Relaxed point defects in CdMg4S5 (I-4)

Each is one defect in a periodic cell, named by the atoms that it adds and removes. Nearby atoms may have rearranged, and its site needn't be the most stable one. Unless it was free, the lattice is the bulk crystal's, which may come from another functional.

Ag in place of one Cd atom (AgCd4Mg20S25, charge +3), relaxed in r2SCAN+rVV10:
50
Lattice="0 8.9879 -5.6888 8.9879 0 -5.6888 -4.494 -4.494 -8.5332" pbc="T T T"
Mg 1.735 3.623 -16.933
S 4.503 0.08 -15.636
S 2.722 5.405 -15.605
S 0.908 1.865 -15.531
Mg 2.766 1.032 -14.2
Mg -0.816 2.688 -14.079
Cd 4.594 4.625 -14.075
S 1.85 -0.858 -12.952
S -1.882 0.967 -12.807
S 0.072 4.511 -12.762
S 3.618 2.76 -12.705
S 5.604 6.543 -12.59
Ag 7.657 8.345 -11.559
Cd 0.041 0.107 -11.429
Mg 5.384 1.768 -11.387
Mg -3.549 1.884 -11.34
Mg 1.874 3.668 -11.291
Mg 7.17 5.171 -11.282
Mg 3.632 7.296 -11.298
Mg 3.11 -1.606 -11.126
Mg -1.42 5.225 -11.089
S 4.403 0.014 -10.027
S -0.784 -1.815 -9.908
S 0.93 1.905 -9.895
S 6.298 3.44 -9.898
S -2.636 3.599 -9.886
S 2.648 5.551 -9.921
S 7.911 6.907 -9.728
Mg -2.498 -0.576 -8.843
Mg 6.173 -0.886 -8.705
S -3.623 -4.228 -8.562
Mg 2.706 0.973 -8.513
Mg 8.184 2.767 -8.508
Cd 4.491 4.53 -8.495
Mg 0.841 6.28 -8.482
Mg 0.966 -2.692 -8.443
Mg -0.85 2.701 -8.44
S 6.93 1.004 -7.36
S 1.942 -0.898 -7.156
S -1.817 0.892 -7.107
S 3.502 2.715 -7.054
S -0.015 4.532 -7.062
S 1.941 8.179 -7.104
Cd 0.116 0.033 -5.698
Mg 5.301 1.88 -5.721
Mg 1.769 3.646 -5.66
S -0.911 -1.776 -4.205
S 4.595 0.079 -4.236
S 0.96 1.88 -4.195
Mg 2.804 1.053 -2.916

Ag in place of one Cd atom (AgCd4Mg20S25, charge +2, atomic moments summing to 0.7 μB), relaxed in r2SCAN+rVV10:
50
Lattice="0 8.9879 -5.6888 8.9879 0 -5.6888 -4.494 -4.494 -8.5332" pbc="T T T"
Mg 1.723 3.586 -16.99
S 2.694 5.372 -15.655
S 4.501 -0.016 -15.625
S 0.927 1.839 -15.537
Mg 2.767 0.968 -14.21
Mg -0.772 2.707 -14.084
Cd 4.534 4.524 -14.115
S 1.855 -0.89 -12.925
S -1.88 0.974 -12.839
S 3.574 2.682 -12.69
S 0.148 4.5 -12.739
S 5.43 6.398 -12.682
Cd 0.054 0.167 -11.443
Mg 5.396 1.75 -11.401
Mg -3.567 1.788 -11.311
Mg 7.146 5.338 -11.329
Mg 3.593 7.255 -11.333
Ag 7.932 8.704 -11.32
Mg 1.902 3.683 -11.234
Mg -1.524 5.19 -11.211
Mg 3.123 -1.588 -11.075
S -0.714 -1.787 -9.981
S 4.446 0.016 -9.969
S 6.29 3.52 -10.003
S 0.94 1.916 -9.859
S -2.651 3.548 -9.924
S 2.612 5.587 -9.849
S 7.978 6.982 -9.724
Mg -2.576 -0.884 -8.809
Mg 6.192 -0.916 -8.57
Mg 8.107 2.768 -8.575
Mg 0.974 -2.713 -8.477
Mg 2.712 0.96 -8.49
Cd 4.5 4.512 -8.509
S -3.263 -3.861 -8.406
Mg -0.899 2.671 -8.445
Mg 0.781 6.358 -8.44
S 6.975 1.031 -7.323
S 1.886 -0.903 -7.159
S -1.885 0.789 -7.183
S -0.052 4.539 -7.079
S 3.501 2.716 -7.041
S 2.022 8.339 -7.012
Cd 0.033 0.008 -5.708
Mg 5.321 1.85 -5.733
Mg 1.737 3.651 -5.681
S 4.561 0.042 -4.283
S -0.986 -1.827 -4.239
S 0.928 1.865 -4.226
Mg 2.826 1.077 -2.962

Ag in place of one Cd atom (AgCd9Mg40S50, charge -1), relaxed in r2SCAN+rVV10:
100
Lattice="-8.9879 -8.9879 -5.6888 -13.4819 4.494 -2.8444 8.9879 0 -11.3775" pbc="T T T"
S -8.988 -4.496 -18.485
Mg -3.566 -7.226 -17.083
Mg -7.215 -5.388 -17.074
Mg -10.804 -3.594 -17.095
S -11.626 -5.432 -15.692
S -2.644 -5.423 -15.697
S -15.345 -3.557 -15.697
S -6.349 -3.562 -15.7
S 0.938 -7.121 -15.579
S -9.92 -1.861 -15.588
Mg -9.889 -6.276 -14.218
Mg -0.869 -6.296 -14.244
Cd -13.489 -4.497 -14.241
Cd -4.487 -4.493 -14.228
Cd 4.479 -4.499 -14.225
Mg -8.096 -2.71 -14.222
Mg 0.894 -2.72 -14.225
Mg -11.705 -0.895 -14.239
Mg -2.718 -0.881 -14.23
Mg -6.262 0.93 -14.211
S -7.138 -0.936 -12.862
S 1.855 -0.939 -12.854
S -10.842 0.93 -12.858
S -17.977 -4.485 -12.803
S -8.987 -4.494 -12.803
S -0.011 -4.489 -12.798
S 5.42 -2.651 -12.758
S -12.553 -2.642 -12.753
S -1.85 0.931 -12.849
S -5.432 -6.34 -12.746
S -3.565 -2.635 -12.745
S -5.441 2.627 -12.733
Mg -3.602 -7.208 -11.377
Mg -16.207 -5.389 -11.379
Mg -7.21 -5.384 -11.377
Mg -10.771 -3.596 -11.388
Mg -1.783 -3.594 -11.383
Mg -14.38 -1.786 -11.38
Mg -5.39 -1.762 -11.377
Mg 3.611 -1.781 -11.378
Cd -8.974 0.013 -11.384
Cd 0 0.004 -11.386
Mg -3.631 1.803 -11.401
Mg -7.184 3.592 -11.406
S -11.626 -5.417 -10.02
S -2.644 -5.421 -10.012
S -15.333 -3.563 -10.007
S -6.347 -3.549 -10.016
S -13.484 -0.005 -9.961
S 4.484 0.002 -9.955
S -8.052 -7.123 -9.905
S -9.92 -1.846 -9.914
S -0.931 -1.85 -9.898
S -4.489 0.002 -9.947
S -8.068 1.861 -9.894
S 0.932 1.852 -9.895
Mg -6.296 -8.119 -8.512
Mg -9.895 -6.302 -8.507
Cd -13.48 -4.514 -8.532
Cd -4.503 -4.496 -8.533
Mg -17.095 -2.719 -8.531
Mg -8.099 -2.711 -8.531
Mg 0.897 -2.714 -8.531
Mg -11.699 -0.895 -8.538
Mg -2.714 -0.889 -8.535
Mg -6.279 0.902 -8.544
Mg 2.716 0.891 -8.537
Mg -9.89 2.716 -8.519
S -10.858 -8.048 -7.182
S -16.127 -0.938 -7.17
S -7.142 -0.926 -7.17
S 1.844 -0.931 -7.162
S -10.85 0.926 -7.168
S -1.852 0.932 -7.158
S -5.427 -6.34 -7.062
S -8.986 -4.487 -7.12
S -12.552 -2.647 -7.064
S -3.561 -2.64 -7.062
S -5.43 2.646 -7.056
S -14.422 -6.35 -7.047
Mg -7.229 -5.421 -5.675
Mg -10.765 -3.607 -5.696
Mg -1.783 -3.601 -5.691
Mg -14.376 -1.778 -5.688
Mg -5.393 -1.777 -5.691
Cd -8.993 0.014 -5.686
Cd -0.002 0.002 -5.667
Mg -12.582 1.813 -5.659
Mg -3.604 1.783 -5.68
S -6.349 -3.556 -4.334
S -13.488 -0.005 -4.272
S -4.495 -0.007 -4.277
S -11.613 3.555 -4.333
S -9.923 -1.85 -4.216
S -0.938 -1.862 -4.219
S -8.047 1.849 -4.203
Mg -9.914 2.73 -2.86
Mg -2.697 -0.87 -2.826
Mg -6.265 0.89 -2.848
Ag -0.003 0 -0.002
